Relaxed surfaces of Ga3AlAs4 (P-43m)

Miller indices refer to the conventional cell with roughly a = 5.8 Å. A slab's termination, or an adsorbate's site, needn't be the most stable one. Unless it was free, the lattice is the bulk crystal's, which may come from another functional.

A (100) slab with O added as an adsorbate (2 Al, 8 As, 6 Ga and 1 O atoms), relaxed in r2SCAN with the first 11 atoms held:
17
Lattice="5.6701 0 0 0 5.6701 0 0 0 25.2803" pbc="T T F"
Ga 2.835 0 6.89
As 4.444 1.611 7.023
As 1.226 4.059 7.023
Al 0 0 8.523
Ga 2.835 2.835 8.549
As 1.41 1.411 9.972
As 4.26 4.259 9.972
Ga 2.835 0 11.389
Ga 0 2.835 11.391
As 4.259 1.41 12.808
As 1.411 4.26 12.808
Ga 2.689 2.746 14.143
Al 0.177 0.092 14.31
O 5.259 4.727 15.518
Ga 5.094 3.003 16.024
As 1.301 1.468 16.165
As 2.773 3.48 16.392

A (100) slab with O added as an adsorbate (2 Al, 8 As, 6 Ga and 1 O atoms), relaxed in r2SCAN with the first 11 atoms held:
17
Lattice="5.6701 0 0 0 5.6701 0 0 0 25.2803" pbc="T T F"
Ga 2.835 0 6.89
As 4.444 1.611 7.023
As 1.226 4.059 7.023
Al 0 0 8.523
Ga 2.835 2.835 8.549
As 1.41 1.411 9.972
As 4.26 4.259 9.972
Ga 2.835 0 11.389
Ga 0 2.835 11.391
As 4.259 1.41 12.808
As 1.411 4.26 12.808
O 0.362 4.617 14.212
Ga 2.807 2.884 14.294
Al 5.197 0.396 14.782
Ga 5.52 3.397 15.794
As 1.339 1.644 15.928
As 3.566 4.641 16.059

A (100) slab (2 Al, 8 As and 6 Ga atoms), relaxed in r2SCAN with the first 11 atoms held:
16
Lattice="5.6701 0 0 0 5.6701 0 0 0 25.2803" pbc="T T F"
Ga 2.835 0 6.89
As 4.444 1.611 7.023
As 1.226 4.059 7.023
Al 0 0 8.523
Ga 2.835 2.835 8.549
As 1.41 1.411 9.972
As 4.26 4.259 9.972
Ga 2.835 0 11.389
Ga 0 2.835 11.391
As 4.259 1.41 12.808
As 1.411 4.26 12.808
Ga 2.704 2.744 14.119
Al 0.156 0.085 14.378
Ga 5.292 3.602 15.746
As 1.23 1.763 16.012
As 2.96 3.782 16.256

A (100) slab with S added as an adsorbate (2 Al, 8 As, 6 Ga and 1 S atoms), relaxed in r2SCAN with the first 11 atoms held:
17
Lattice="5.6701 0 0 0 5.6701 0 0 0 25.2803" pbc="T T F"
Ga 2.835 0 6.89
As 4.444 1.611 7.023
As 1.226 4.059 7.023
Al 0 0 8.523
Ga 2.835 2.835 8.549
As 1.41 1.411 9.972
As 4.26 4.259 9.972
Ga 2.835 0 11.389
Ga 0 2.835 11.391
As 4.259 1.41 12.808
As 1.411 4.26 12.808
Ga 2.748 2.753 14.225
Al 0.086 0.084 14.256
As 3.917 4.577 15.484
As 1.589 1.269 15.84
Ga 5.623 2.87 16.315
S 4.395 3.991 17.683

A (100) slab (2 Al, 8 As and 6 Ga atoms), relaxed in r2SCAN with the first 11 atoms held:
16
Lattice="5.6701 0 0 0 5.6701 0 0 0 25.2803" pbc="T T F"
Ga 2.835 0 6.89
As 4.444 1.611 7.023
As 1.226 4.059 7.023
Al 0 0 8.523
Ga 2.835 2.835 8.549
As 1.41 1.411 9.972
As 4.26 4.259 9.972
Ga 2.835 0 11.389
Ga 0 2.835 11.391
As 4.259 1.41 12.808
As 1.411 4.26 12.808
Ga 2.834 2.834 14.229
Al 0 0 14.256
As 1.611 1.226 15.755
As 4.057 4.445 15.757
Ga 5.669 2.835 15.895
